Relaxed point defects in SnMg10Cd4Te16 (Imm2)

Each is one defect in a periodic cell, named by the atoms that it adds and removes. Nearby atoms may have rearranged, and its site needn't be the most stable one. Unless it was free, the lattice is the bulk crystal's, which may come from another functional.

One interstitial Ag atom (AgCd8Mg20Sn2Te32, net moment 0.5 μB), relaxed in r2SCAN+rVV10 with the lattice free:
63
Lattice="-9.1602 0 0 -18.3204 0 12.8384 -18.3203 18.2363 0" pbc="T T T"
Mg -13.738 4.644 0.019
Mg -9.158 4.668 0.033
Mg -13.738 9.146 0.017
Mg -18.319 13.624 0.033
Mg -13.738 13.648 0.019
Sn -9.158 0.028 0.171
Te -16.026 4.611 1.624
Te -11.451 4.611 1.624
Te -16.039 9.146 1.57
Te -11.438 9.146 1.571
Te -25.186 13.682 1.624
Te -20.611 13.682 1.624
Te -11.623 0.028 1.709
Te -6.694 0.028 1.709
Mg -16.03 2.349 3.251
Mg -11.447 2.349 3.251
Cd -20.38 6.904 3.288
Cd -16.257 6.904 3.288
Cd -20.38 11.388 3.288
Cd -16.257 11.388 3.288
Mg -29.767 15.944 3.251
Mg -25.191 15.944 3.251
Te -18.319 2.316 4.826
Te -13.739 2.363 4.844
Te -22.899 6.921 4.823
Te -22.899 11.372 4.823
Te -32.059 15.93 4.844
Te -27.479 15.976 4.826
Te -18.319 7.116 5.089
Te -27.479 11.176 5.089
Mg -18.319 4.671 6.317
Mg -27.479 13.621 6.317
Mg -18.319 0.028 6.421
Mg -13.739 0.028 6.402
Mg -22.899 4.607 6.496
Sn -22.899 9.146 6.546
Mg -32.059 13.686 6.496
Te -25.309 9.146 7.903
Te -20.488 9.146 7.903
Te -16.024 0.028 7.995
Te -11.453 0.028 7.995
Te -20.572 4.639 7.988
Te -16.065 4.639 7.988
Te -29.732 13.653 7.988
Te -25.225 13.653 7.988
Cd -25.104 2.336 9.619
Cd -20.693 2.336 9.619
Mg -25.153 6.897 9.602
Mg -20.644 6.897 9.602
Mg -29.804 11.395 9.602
Mg -25.153 11.395 9.602
Cd -34.265 15.956 9.619
Cd -29.853 15.956 9.619
Te -27.479 2.368 11.239
Te -32.059 6.895 11.224
Te -27.479 6.895 11.166
Te -32.059 11.397 11.224
Te -27.479 11.397 11.166
Te -36.639 15.924 11.239
Te -22.899 2.366 11.306
Te -41.219 15.927 11.306
Ag -22.899 0.028 12.732
Mg -36.639 9.146 12.819
